Relaxed structures from a DFT study of Mo on S's site beside a vacancy of S in the same plane in free-standing monolayer 2H-MoS2

They can include metastable forms and reference structures, such as a clean host or a free molecule. Learned potentials proposed many of the starting structures, and made any amorphous part.

A slab (Mo37S70, charge -1, net moment 5 μB), relaxed in HSE06:
107
Lattice="18.902 0 0 -9.451 16.3696 0 0 0 19" pbc="T T F"
S 0.007 1.775 7.685
S 1.601 4.605 7.687
S 3.154 1.828 7.783
S 15.745 1.821 7.823
S -1.576 4.535 7.78
S 4.784 4.535 7.804
S 14.139 4.528 7.84
S -3.162 7.302 7.832
S -0.007 7.284 7.8
S 3.168 7.33 7.793
S -7.82 15.401 7.79
S 7.806 15.42 7.784
S 6.301 1.822 7.904
S 9.45 1.817 7.932
S 12.6 1.82 7.916
S 7.895 4.538 7.913
S 11.021 4.537 7.923
S 6.317 7.276 7.891
S 9.459 7.265 7.923
S 12.599 7.267 7.915
S -4.727 10.005 7.915
S -1.581 10.007 7.9
S 1.566 10.017 7.884
S 4.726 10.018 7.89
S 7.879 9.998 7.911
S 11.032 9.993 7.921
S -6.296 12.714 7.911
S -3.153 12.732 7.923
S -0.01 12.739 7.921
S 3.134 12.735 7.908
S 6.284 12.719 7.89
S 9.457 12.714 7.889
S -4.712 15.456 7.889
S -1.577 15.463 7.928
S 1.56 15.463 7.926
S 4.692 15.455 7.885
Mo 1.481 2.796 9.183
Mo 0.034 5.345 9.247
Mo 9.46 16.333 9.238
Mo -1.441 2.694 9.284
Mo 3.178 5.47 9.256
Mo 15.737 5.454 9.313
Mo 3.118 0.025 9.368
Mo 15.758 0.014 9.378
Mo 14.217 2.737 9.422
Mo 4.681 2.752 9.393
Mo 6.293 5.449 9.427
Mo 12.614 5.44 9.449
Mo -1.57 8.146 9.403
Mo -4.71 8.172 9.442
Mo 1.57 8.152 9.379
Mo 4.718 8.183 9.412
Mo -0.004 10.904 9.448
Mo 3.144 10.906 9.443
Mo 6.296 10.913 9.449
Mo 4.722 13.643 9.443
Mo 7.87 13.648 9.408
Mo 11.021 13.645 9.43
Mo 6.283 0.01 9.456
Mo 9.444 0.002 9.48
Mo 12.602 0.001 9.457
Mo 7.863 2.729 9.468
Mo 11.032 2.726 9.474
Mo 9.453 5.449 9.473
Mo 7.876 8.18 9.456
Mo 11.031 8.177 9.469
Mo -6.298 10.907 9.469
Mo -3.15 10.905 9.462
Mo 9.451 10.911 9.456
Mo -4.737 13.649 9.458
Mo -1.584 13.642 9.474
Mo 1.568 13.64 9.468
S 2.92 1.919 10.876
S 15.906 1.861 10.898
S 4.627 4.558 10.918
S 0.014 7.112 10.864
S -3.102 7.196 10.944
S 3.112 7.196 10.902
S 7.916 15.541 10.895
S -7.926 15.558 10.929
S 6.233 1.843 10.982
S 9.444 1.824 11.022
S 12.649 1.827 10.995
S 11.046 4.544 11.016
S 14.268 4.543 10.956
S 7.849 4.55 11.006
S 6.274 7.266 10.977
S 9.448 7.272 11.015
S 12.626 7.258 10.999
S 1.568 9.949 10.967
S -4.714 9.981 11.007
S -1.565 9.953 10.981
S 4.713 9.984 10.984
S 7.868 10.003 11.001
S 11.025 10.001 11.013
S -6.317 12.745 11
S -3.164 12.73 11.012
S -0.004 12.716 11.011
S 3.154 12.723 10.998
S 6.31 12.749 10.982
S 9.437 12.752 10.976
S -4.782 15.503 10.97
S -1.599 15.468 11.017
S 1.581 15.461 11.016
S 4.759 15.481 10.97
S -0.176 3.798 11.058
Mo 0.363 1.543 11.315

A slab (Mo37S70, charge -2, net moment 2 μB), relaxed in r2SCAN+rVV10:
107
Lattice="19.0338 0 0 -9.5169 16.4837 0 0 0 19" pbc="T T F"
S 0.047 1.776 7.747
S -1.59 4.658 7.751
S 3.259 1.785 7.919
S 15.758 1.777 7.862
S 1.571 4.645 7.928
S -3.197 7.394 7.939
S 14.245 4.582 7.964
S 0.019 7.345 7.996
S -1.572 10.115 8.044
S -7.908 15.536 7.98
S -4.71 15.545 8.034
S 7.921 15.53 7.985
S 6.376 1.836 8.077
S 9.526 1.835 8.115
S 12.678 1.832 8.073
S 4.74 4.601 8.087
S 7.918 4.585 8.13
S 11.085 4.577 8.097
S 3.173 7.315 8.116
S 6.327 7.323 8.149
S 9.495 7.322 8.131
S 12.664 7.331 8.065
S -4.769 10.097 8.059
S 1.599 10.064 8.112
S 7.914 10.06 8.14
S 11.088 10.071 8.103
S -6.342 12.815 8.066
S -3.152 12.829 8.072
S 0.021 12.828 8.104
S 3.175 12.805 8.128
S 6.336 12.799 8.113
S 9.508 12.802 8.082
S 4.741 15.541 8.069
S -1.556 15.57 8.093
S 1.594 15.564 8.11
S 4.752 10.055 8.151
Mo -1.521 2.773 9.19
Mo 1.568 2.731 9.341
Mo -3.114 5.529 9.385
Mo 15.902 0.023 9.535
Mo 0 0.061 9.457
Mo 14.338 2.766 9.537
Mo -0.131 5.451 9.451
Mo -1.599 8.238 9.538
Mo -6.336 16.475 9.529
Mo 12.71 0.011 9.639
Mo 4.735 2.736 9.582
Mo 3.1 5.458 9.615
Mo 12.716 5.491 9.597
Mo -4.749 8.242 9.58
Mo 1.56 8.205 9.639
Mo -6.343 10.996 9.635
Mo -3.168 10.992 9.615
Mo -0.002 10.985 9.644
Mo -4.751 13.738 9.615
Mo -1.577 13.738 9.647
Mo -7.935 13.754 9.598
Mo 7.94 13.758 9.619
Mo -3.165 16.481 9.624
Mo 9.53 0.002 9.665
Mo 7.931 2.743 9.666
Mo 11.125 2.751 9.655
Mo 6.315 5.481 9.683
Mo 9.519 5.489 9.679
Mo 4.732 8.219 9.703
Mo 7.92 8.234 9.7
Mo 11.106 8.239 9.656
Mo 3.163 10.977 9.691
Mo 6.339 10.988 9.695
Mo 9.515 10.993 9.666
Mo 1.595 13.739 9.673
Mo 4.767 13.743 9.663
S 3.031 1.832 11.032
S 16.173 1.956 10.99
S 1.231 4.339 11.086
S 14.451 4.595 11.06
S -3.118 7.235 11.072
S -0.104 7.199 11.101
S -4.788 15.585 11.145
S -7.975 15.678 11.082
S 8.002 15.701 11.101
S 6.297 1.827 11.179
S 9.536 1.836 11.218
S 12.79 1.868 11.161
Mo -0.272 2.354 11.236
S 4.673 4.53 11.184
S 7.92 4.565 11.231
S 11.16 4.583 11.203
S 3.098 7.254 11.214
S 9.534 7.321 11.235
S 12.736 7.31 11.166
S -1.599 10.029 11.152
S 1.55 10.031 11.214
S -4.742 10.053 11.167
S 7.938 10.082 11.244
S 11.12 10.079 11.208
S -3.178 12.815 11.182
S -0.005 12.812 11.212
S 3.181 12.829 11.232
S -6.352 12.851 11.172
S 6.37 12.862 11.216
S 9.528 12.866 11.186
S -1.593 15.571 11.202
S 1.615 15.585 11.216
S 4.83 15.628 11.161
S 6.323 7.302 11.253
S 4.743 10.064 11.253

A slab (Mo37S70, charge -2), relaxed in r2SCAN+rVV10:
107
Lattice="19.0338 0 0 -9.5169 16.4837 0 0 0 19" pbc="T T F"
S 0.019 1.806 7.744
S -1.585 4.668 7.754
S 3.224 1.803 7.944
S 15.733 1.765 7.851
S 1.611 4.64 7.931
S 14.211 4.574 7.946
S -3.196 7.396 7.941
S 0.018 7.331 8.007
S 7.927 15.547 8.009
S -7.929 15.561 8.01
S -4.725 15.552 8.045
S 6.368 1.833 8.078
S 9.518 1.83 8.114
S 12.666 1.829 8.069
S 4.775 4.595 8.065
S 7.926 4.583 8.128
S 11.075 4.574 8.095
S 3.19 7.323 8.103
S 6.336 7.327 8.147
S 9.494 7.325 8.132
S 12.656 7.332 8.065
S -4.776 10.101 8.064
S -1.576 10.105 8.051
S 1.598 10.053 8.116
S 7.916 10.069 8.147
S 11.084 10.079 8.112
S -6.354 12.827 8.082
S -3.161 12.829 8.082
S 0.015 12.82 8.11
S 3.172 12.801 8.133
S 6.34 12.807 8.123
S 9.505 12.814 8.097
S 4.733 15.536 8.07
S -1.565 15.565 8.099
S 1.586 15.559 8.112
S 4.757 10.063 8.152
Mo -1.571 2.796 9.191
Mo 1.5 2.762 9.361
Mo -0.07 5.396 9.447
Mo -3.168 5.488 9.356
Mo 3.171 0.001 9.547
Mo 15.889 0.019 9.541
Mo -0.016 0.107 9.484
Mo 14.33 2.775 9.527
Mo -1.604 8.228 9.544
Mo 12.705 0.007 9.639
Mo 4.738 2.753 9.583
Mo 3.154 5.448 9.581
Mo 12.704 5.484 9.596
Mo -4.756 8.239 9.577
Mo 1.566 8.188 9.637
Mo -6.348 11 9.644
Mo -3.172 10.989 9.621
Mo -0.005 10.976 9.65
Mo -4.758 13.745 9.627
Mo -7.944 13.769 9.618
Mo 7.939 13.769 9.636
Mo -3.172 16.481 9.63
Mo 9.524 -0.001 9.667
Mo 7.927 2.742 9.666
Mo 11.115 2.749 9.654
Mo 6.327 5.481 9.679
Mo 9.518 5.489 9.68
Mo 4.742 8.225 9.696
Mo 7.923 8.239 9.703
Mo 11.101 8.241 9.659
Mo 3.163 10.973 9.693
Mo 6.34 10.993 9.702
Mo 9.513 11 9.677
Mo -1.583 13.734 9.654
Mo 1.59 13.734 9.677
Mo 4.763 13.742 9.668
S 3.025 1.855 11.024
S 16.157 1.955 11.035
S -3.135 7.205 11.048
S 14.438 4.585 11.067
S -0.095 7.17 11.084
S -7.984 15.696 11.101
S 7.988 15.712 11.117
S 6.293 1.831 11.18
S 9.53 1.833 11.219
S 12.786 1.868 11.152
Mo -0.396 2.479 11.207
S 1.137 4.316 11.169
S 4.685 4.532 11.189
S 7.922 4.563 11.232
S 11.153 4.578 11.205
S 3.11 7.232 11.199
S 9.533 7.321 11.238
S 12.732 7.307 11.163
S -4.745 10.048 11.171
S -1.601 10.017 11.157
S 1.551 10.015 11.212
S 11.118 10.079 11.215
S -3.183 12.813 11.19
S -0.008 12.804 11.216
S 3.176 12.824 11.235
S -6.357 12.855 11.184
S 6.365 12.865 11.226
S 9.522 12.872 11.202
S -4.792 15.592 11.157
S -1.597 15.569 11.206
S 1.609 15.583 11.217
S 4.819 15.625 11.166
S 6.325 7.305 11.251
S 4.743 10.062 11.256
S 7.936 10.084 11.251

A slab (Mo37S70, charge -2, net moment 2 μB), relaxed in r2SCAN+rVV10:
107
Lattice="19.0338 0 0 -9.5169 16.4837 0 0 0 19" pbc="T T F"
S 0.017 1.779 7.721
S -1.597 4.644 7.7
S 15.772 1.796 7.795
S 3.19 1.823 7.912
S 1.547 4.599 7.944
S 14.217 4.581 7.881
S -3.188 7.381 7.891
S -7.881 15.523 7.9
S 7.903 15.524 7.914
S 6.346 1.83 8.022
S 9.506 1.823 8.042
S 12.659 1.822 7.992
S 4.765 4.575 7.983
S 7.917 4.574 8.049
S 11.069 4.572 8.017
S 0.009 7.282 7.98
S 3.171 7.343 8.011
S 12.659 7.333 7.995
S -4.765 10.086 8.003
S -1.569 10.083 8.006
S 11.083 10.073 8.038
S -6.338 12.804 8.005
S -3.153 12.814 8.021
S 9.496 12.806 8.023
S -4.719 15.548 7.981
S 4.741 15.546 8.01
S -1.568 15.559 8.037
S 1.584 15.554 8.047
S 6.325 7.323 8.07
S 9.489 7.322 8.054
S 1.589 10.049 8.063
S 4.75 10.069 8.083
S 7.908 10.067 8.072
S 0.015 12.813 8.054
S 3.172 12.804 8.072
S 6.337 12.807 8.061
Mo -1.557 2.778 9.148
Mo -3.155 5.495 9.32
Mo 0.006 0.023 9.367
Mo 1.467 2.703 9.381
Mo -0.138 5.33 9.439
Mo 15.899 0.045 9.469
Mo 4.715 2.743 9.537
Mo 14.31 2.77 9.453
Mo 3.157 5.484 9.486
Mo 12.696 5.487 9.522
Mo -1.596 8.205 9.504
Mo 14.279 8.23 9.521
Mo -7.932 13.746 9.533
Mo -6.349 16.479 9.479
Mo 12.702 0.01 9.571
Mo 7.918 2.739 9.596
Mo 11.108 2.746 9.576
Mo 6.318 5.473 9.597
Mo 9.509 5.484 9.601
Mo 1.566 8.183 9.584
Mo 4.731 8.224 9.62
Mo 7.915 8.234 9.624
Mo 11.097 8.236 9.585
Mo -6.345 10.987 9.574
Mo -3.169 10.975 9.566
Mo -0.004 10.971 9.598
Mo 3.161 10.974 9.632
Mo 6.337 10.991 9.634
Mo 9.509 10.993 9.603
Mo -4.755 13.732 9.558
Mo -1.582 13.729 9.595
Mo 1.59 13.733 9.617
Mo 4.766 13.748 9.607
Mo 7.937 13.768 9.571
Mo -3.174 16.477 9.569
Mo 0.004 16.48 9.601
S 16.136 1.982 10.948
S 3.02 1.835 11.003
S 14.409 4.585 10.993
S -0.077 7.142 11.043
S -3.136 7.205 11.012
S -7.976 15.662 11.015
S 6.289 1.828 11.119
S 9.524 1.835 11.147
S 12.772 1.869 11.084
S 4.659 4.545 11.108
S 11.142 4.576 11.125
S 3.106 7.232 11.135
S 12.72 7.301 11.097
S -4.749 10.039 11.11
S -1.598 10.008 11.109
S 11.113 10.072 11.142
S -6.355 12.841 11.111
S -3.183 12.806 11.128
S 9.528 12.862 11.124
S -4.794 15.582 11.088
S -1.598 15.567 11.144
S 4.827 15.641 11.097
S 8.004 15.734 11.058
S 7.911 4.564 11.156
S 6.318 7.297 11.168
S 9.524 7.315 11.159
S 1.555 10.015 11.158
S 4.742 10.056 11.187
S 7.933 10.075 11.177
S -0.007 12.805 11.159
S 3.179 12.828 11.174
S 6.366 12.862 11.16
S 1.609 15.585 11.153
Mo -0.412 1.941 11.291
S 0.733 3.985 11.3

A slab (Mo37S70, charge -2, net moment 4 μB), relaxed in r2SCAN+rVV10:
107
Lattice="19.0338 0 0 -9.5169 16.4837 0 0 0 19" pbc="T T F"
S 0.004 1.812 7.743
S -1.599 4.668 7.716
S 15.801 1.799 7.849
S 1.626 4.634 7.831
S 3.242 1.794 7.88
S 14.216 4.57 7.905
S -3.192 7.377 7.897
S 0.018 7.372 7.912
S -7.908 15.543 7.924
S 7.91 15.546 7.946
S 6.37 1.833 8.027
S 12.674 1.825 8.026
S 4.76 4.593 8.027
S 11.077 4.572 8.046
S 3.187 7.32 8.044
S 12.662 7.327 8.014
S -4.768 10.09 8.008
S -1.575 10.104 7.995
S 1.604 10.081 8.043
S 11.087 10.072 8.05
S -6.343 12.815 8.015
S -3.154 12.825 8.023
S 9.504 12.81 8.03
S -4.714 15.546 7.985
S -1.561 15.568 8.044
S 4.748 15.555 8.031
S 9.521 1.831 8.063
S 7.92 4.581 8.075
S 6.335 7.324 8.087
S 9.496 7.322 8.075
S 4.758 10.065 8.09
S 7.915 10.067 8.084
S 0.019 12.829 8.051
S 3.179 12.816 8.076
S 6.336 12.811 8.064
S 1.592 15.565 8.061
Mo -1.547 2.833 9.211
Mo 1.549 2.753 9.298
Mo -0.025 5.426 9.33
Mo 15.861 5.473 9.344
Mo 0.002 0.055 9.412
Mo 15.901 0.04 9.509
Mo 4.735 2.74 9.534
Mo 14.327 2.763 9.497
Mo 3.119 5.453 9.547
Mo -4.752 8.235 9.529
Mo -1.589 8.224 9.486
Mo -7.936 13.758 9.545
Mo -6.343 16.477 9.481
Mo 9.526 0 9.616
Mo 12.706 0.01 9.596
Mo 7.927 2.741 9.615
Mo 11.117 2.748 9.605
Mo 6.321 5.483 9.625
Mo 9.515 5.489 9.626
Mo 12.705 5.484 9.552
Mo 1.57 8.216 9.557
Mo 4.741 8.224 9.636
Mo 7.922 8.237 9.642
Mo 11.103 8.239 9.602
Mo -6.343 10.993 9.582
Mo -3.168 10.986 9.565
Mo 0 10.983 9.587
Mo 3.166 10.983 9.63
Mo 6.341 10.994 9.64
Mo 9.515 10.997 9.612
Mo -4.752 13.737 9.564
Mo -1.58 13.735 9.597
Mo 1.593 13.739 9.622
Mo 4.768 13.75 9.617
Mo 7.938 13.766 9.573
Mo -3.169 16.48 9.575
S 3.013 1.839 10.98
S 16.144 1.973 10.978
S 1.267 4.352 11.038
S 14.411 4.575 11.034
S -3.127 7.218 11.004
S -0.064 7.172 11
S -7.974 15.676 11.036
S 6.293 1.826 11.13
S 12.776 1.863 11.118
S 4.679 4.536 11.131
S 3.103 7.261 11.138
S 12.731 7.31 11.115
S -4.743 10.049 11.115
S -1.593 10.017 11.098
S 1.556 10.028 11.149
S -6.354 12.849 11.119
S -3.18 12.811 11.132
S 9.528 12.868 11.134
S -4.792 15.585 11.094
S 4.824 15.629 11.124
S 8.007 15.71 11.065
S 9.529 1.833 11.169
S 7.917 4.565 11.178
S 11.147 4.581 11.153
S 6.323 7.307 11.193
S 9.531 7.322 11.18
S 4.744 10.065 11.192
S 7.937 10.085 11.187
S 11.118 10.08 11.154
S -0.006 12.806 11.158
S 3.18 12.829 11.179
S 6.37 12.864 11.168
S -1.597 15.568 11.152
S 1.608 15.581 11.169
Mo -0.199 2.195 11.284

A slab (Mo37S70, charge -2, net moment 2 μB), relaxed in r2SCAN+rVV10:
107
Lattice="19.0338 0 0 -9.5169 16.4837 0 0 0 19" pbc="T T F"
S 0.008 1.798 7.74
S 1.581 4.67 7.69
S 3.213 1.82 7.807
S 15.866 1.837 7.912
S -1.575 4.577 7.896
S 4.813 4.58 7.861
S 14.254 4.568 7.944
S -0.011 7.321 7.915
S 3.181 7.374 7.875
S -7.889 15.522 7.883
S 7.867 15.53 7.872
S 6.367 1.824 7.969
S 9.525 1.826 8.019
S 12.692 1.833 8.004
S 7.956 4.572 7.994
S 11.107 4.572 8.019
S -3.179 7.349 7.951
S 6.364 7.331 7.973
S 9.533 7.321 8.022
S 12.696 7.321 8.026
S -4.755 10.075 8.034
S -1.591 10.069 8.015
S 1.571 10.085 7.979
S 4.758 10.085 7.981
S 7.94 10.072 8.008
S 11.117 10.068 8.031
S -6.337 12.808 8.021
S -3.174 12.817 8.033
S -0.013 12.823 8.023
S 3.154 12.821 8.001
S 6.33 12.807 7.982
S 9.531 12.81 7.99
S -4.747 15.559 7.985
S -1.585 15.563 8.021
S 1.571 15.566 8.016
S 4.724 15.56 7.97
Mo 1.568 2.837 9.179
Mo 3.166 5.472 9.309
Mo -9.514 16.477 9.335
Mo -1.435 2.718 9.386
Mo 4.721 2.766 9.44
Mo 0.059 5.345 9.38
Mo -3.172 5.492 9.435
Mo 3.134 0.047 9.455
Mo 6.329 0.013 9.548
Mo 15.871 0.008 9.47
Mo 14.321 2.752 9.519
Mo 6.332 5.486 9.505
Mo -1.579 8.196 9.527
Mo 1.587 8.205 9.476
Mo 4.749 8.229 9.5
Mo 3.164 10.979 9.543
Mo 6.339 10.988 9.549
Mo 4.754 13.737 9.54
Mo 7.925 13.75 9.507
Mo -7.932 13.76 9.537
Mo 9.512 0.001 9.577
Mo 12.691 0 9.552
Mo 7.921 2.747 9.553
Mo 11.114 2.743 9.572
Mo 9.52 5.486 9.572
Mo 12.709 5.476 9.56
Mo -4.738 8.229 9.568
Mo 7.931 8.236 9.557
Mo 11.112 8.235 9.584
Mo -6.34 10.991 9.59
Mo -3.167 10.982 9.586
Mo 0 10.978 9.561
Mo 9.519 10.993 9.567
Mo -1.593 13.739 9.584
Mo 1.58 13.735 9.571
Mo -4.768 13.751 9.572
S 16.023 1.862 10.994
S 2.9 1.983 10.958
S 4.632 4.574 10.986
S 0.036 7.148 10.986
S 3.129 7.204 10.985
S -7.999 15.708 11.037
S 7.977 15.661 10.996
S 9.508 1.838 11.124
S 12.742 1.837 11.1
S 6.265 1.866 11.067
S 7.892 4.578 11.102
S 11.121 4.571 11.127
S 14.376 4.562 11.072
S -3.112 7.241 11.081
S 6.311 7.305 11.075
S 9.509 7.318 11.127
S 12.714 7.304 11.124
S -1.566 10.02 11.11
S 1.588 10.009 11.079
S 4.743 10.041 11.088
S -4.745 10.055 11.139
S 7.92 10.073 11.112
S 11.099 10.076 11.136
S -3.183 12.828 11.137
S 0.001 12.807 11.128
S 3.179 12.81 11.107
S 6.353 12.841 11.089
S -6.364 12.853 11.123
S 9.504 12.857 11.088
S -4.825 15.637 11.075
S -1.611 15.585 11.126
S 1.594 15.571 11.123
S 4.795 15.589 11.073
Mo 0.435 1.756 11.31
S -0.456 3.911 11.291

A slab (Mo37S70, charge +2), relaxed in HSE06:
107
Lattice="18.902 0 0 -9.451 16.3696 0 0 0 19" pbc="T T F"
S 0.033 1.78 7.724
S -1.591 4.655 7.807
S 3.209 1.794 7.944
S 15.659 1.766 7.881
S 1.58 4.616 7.962
S 14.134 4.585 7.988
S -3.193 7.302 7.987
S 0.032 7.276 8.031
S -7.853 15.429 7.986
S -4.674 15.437 8.035
S 7.877 15.448 8.041
S 6.316 1.838 8.089
S 9.454 1.833 8.121
S 12.593 1.836 8.09
S 4.699 4.586 8.12
S 7.853 4.567 8.146
S 10.997 4.562 8.114
S 9.417 7.285 8.148
S 12.562 7.29 8.088
S -4.739 10.014 8.077
S -1.557 10.015 8.073
S 1.604 9.988 8.138
S 10.998 10.006 8.119
S -6.303 12.719 8.073
S -3.125 12.726 8.079
S 0.033 12.729 8.117
S 9.428 12.721 8.106
S 4.727 15.439 8.106
S -1.541 15.462 8.097
S 1.596 15.46 8.123
S 3.167 7.245 8.158
S 6.282 7.28 8.176
S 4.732 9.988 8.183
S 7.855 10 8.165
S 3.174 12.718 8.155
S 6.313 12.726 8.154
Mo -1.529 2.762 9.184
Mo 1.506 2.707 9.354
Mo 0.041 0.111 9.475
Mo 14.253 2.773 9.549
Mo -0.076 5.369 9.466
Mo -3.136 5.454 9.458
Mo -6.299 16.357 9.526
Mo 6.306 0.002 9.619
Mo 15.798 0.052 9.57
Mo 4.686 2.728 9.602
Mo 12.611 5.467 9.626
Mo -1.581 8.145 9.567
Mo 14.172 8.181 9.609
Mo -6.305 10.918 9.641
Mo -3.147 10.903 9.623
Mo -4.718 13.639 9.609
Mo -1.563 13.638 9.644
Mo -7.881 13.658 9.604
Mo 9.468 0.009 9.662
Mo 12.634 0.023 9.652
Mo 7.868 2.733 9.67
Mo 11.041 2.746 9.66
Mo 3.082 5.397 9.664
Mo 6.27 5.452 9.707
Mo 9.442 5.464 9.689
Mo 1.557 8.14 9.665
Mo 4.71 8.165 9.734
Mo 7.863 8.186 9.72
Mo 11.016 8.191 9.671
Mo 0.006 10.896 9.656
Mo 3.154 10.902 9.712
Mo 6.305 10.922 9.724
Mo 9.447 10.925 9.685
Mo 1.594 13.645 9.681
Mo 4.75 13.658 9.692
Mo 7.904 13.686 9.663
S 2.998 1.807 11.034
S 16.033 1.971 11.042
S 14.294 4.563 11.085
S -0.075 7.132 11.096
S -3.123 7.195 11.082
S -7.888 15.549 11.082
S -4.75 15.473 11.13
S 7.965 15.635 11.141
S 6.251 1.812 11.176
S 9.463 1.826 11.211
S 12.695 1.873 11.158
Mo -0.289 2.236 11.169
S 1.126 4.244 11.195
S 4.655 4.492 11.204
S 7.865 4.535 11.238
S 11.058 4.557 11.207
S 3.089 7.204 11.232
S 9.461 7.277 11.246
S 12.623 7.276 11.185
S -1.586 9.947 11.159
S -4.717 9.994 11.172
S 1.548 9.965 11.225
S 11.041 10.018 11.216
S -3.154 12.725 11.173
S -0.003 12.722 11.206
S 3.163 12.747 11.243
S -6.302 12.76 11.166
S 6.339 12.783 11.242
S 9.478 12.779 11.203
S -1.58 15.464 11.188
S 1.604 15.485 11.212
S 4.795 15.531 11.181
S 6.288 7.258 11.276
S 4.72 10.003 11.273
S 7.889 10.018 11.262

A slab (Mo37S70, charge +1, net moment 1 μB), relaxed in HSE06:
107
Lattice="18.902 0 0 -9.451 16.3696 0 0 0 19" pbc="T T F"
S 0.036 1.776 7.744
S -1.591 4.643 7.812
S 15.66 1.759 7.873
S 3.212 1.781 7.958
S 1.573 4.611 7.958
S 14.143 4.57 7.997
S -3.195 7.298 7.989
S 0.024 7.283 8.015
S -7.876 15.442 8.018
S 7.879 15.436 8.026
S 6.321 1.827 8.091
S 9.458 1.827 8.121
S 12.599 1.832 8.088
S 4.706 4.572 8.109
S 7.862 4.557 8.141
S 11.007 4.554 8.115
S 3.16 7.249 8.138
S 9.427 7.275 8.144
S 12.568 7.28 8.093
S -4.745 10.013 8.084
S -1.569 10.018 8.068
S 1.592 9.988 8.119
S 11.005 10 8.121
S -6.312 12.725 8.087
S -3.139 12.727 8.086
S 0.018 12.728 8.109
S 3.159 12.712 8.133
S 6.304 12.714 8.127
S 9.439 12.714 8.101
S -4.689 15.436 8.051
S 4.714 15.431 8.08
S -1.552 15.459 8.1
S 1.586 15.457 8.114
S 6.287 7.273 8.159
S 4.727 9.982 8.158
S 7.861 9.991 8.151
Mo -1.53 2.749 9.189
Mo 1.513 2.714 9.37
Mo -0.004 0.113 9.492
Mo -0.088 5.404 9.466
Mo -3.12 5.455 9.459
Mo -6.304 16.36 9.549
Mo 12.63 0.013 9.639
Mo 15.791 0.021 9.551
Mo 4.698 2.725 9.601
Mo 14.256 2.763 9.55
Mo 3.086 5.402 9.646
Mo 12.618 5.457 9.628
Mo -1.586 8.149 9.562
Mo 1.554 8.144 9.646
Mo 14.173 8.176 9.613
Mo -3.153 10.902 9.626
Mo 0 10.896 9.645
Mo 12.594 10.916 9.648
Mo -4.726 13.639 9.623
Mo -1.569 13.635 9.645
Mo 7.893 13.666 9.64
Mo 11.01 13.661 9.618
Mo -3.15 16.367 9.627
Mo 9.464 0.003 9.66
Mo 7.873 2.727 9.669
Mo 11.046 2.737 9.659
Mo 6.273 5.447 9.693
Mo 9.448 5.456 9.686
Mo 4.708 8.162 9.709
Mo 7.864 8.179 9.707
Mo 11.02 8.183 9.672
Mo 3.147 10.897 9.689
Mo 6.299 10.912 9.699
Mo 9.445 10.917 9.678
Mo 1.586 13.639 9.667
Mo 4.739 13.646 9.665
S 3.014 1.816 11.04
S 16.053 1.93 11.023
S 1.244 4.351 11.144
S 14.308 4.553 11.091
S -3.114 7.192 11.091
S -0.079 7.152 11.099
S -4.754 15.472 11.146
S -7.919 15.565 11.097
S 7.932 15.586 11.118
S 6.258 1.812 11.178
S 9.467 1.82 11.21
S 12.7 1.858 11.153
Mo -0.266 2.396 11.198
S 4.66 4.497 11.196
S 7.865 4.533 11.23
S 11.063 4.548 11.208
S 3.092 7.211 11.215
S 9.459 7.271 11.24
S 12.626 7.266 11.187
S -1.587 9.948 11.154
S -4.719 9.988 11.176
S 1.547 9.963 11.208
S 4.715 9.996 11.249
S 7.879 10.011 11.246
S 11.035 10.011 11.216
S -3.157 12.722 11.178
S -0.004 12.718 11.199
S 3.159 12.738 11.222
S -6.312 12.759 11.177
S 6.325 12.769 11.217
S 9.46 12.77 11.198
S -1.581 15.459 11.19
S 1.604 15.475 11.202
S 4.788 15.51 11.161
S 6.284 7.255 11.256
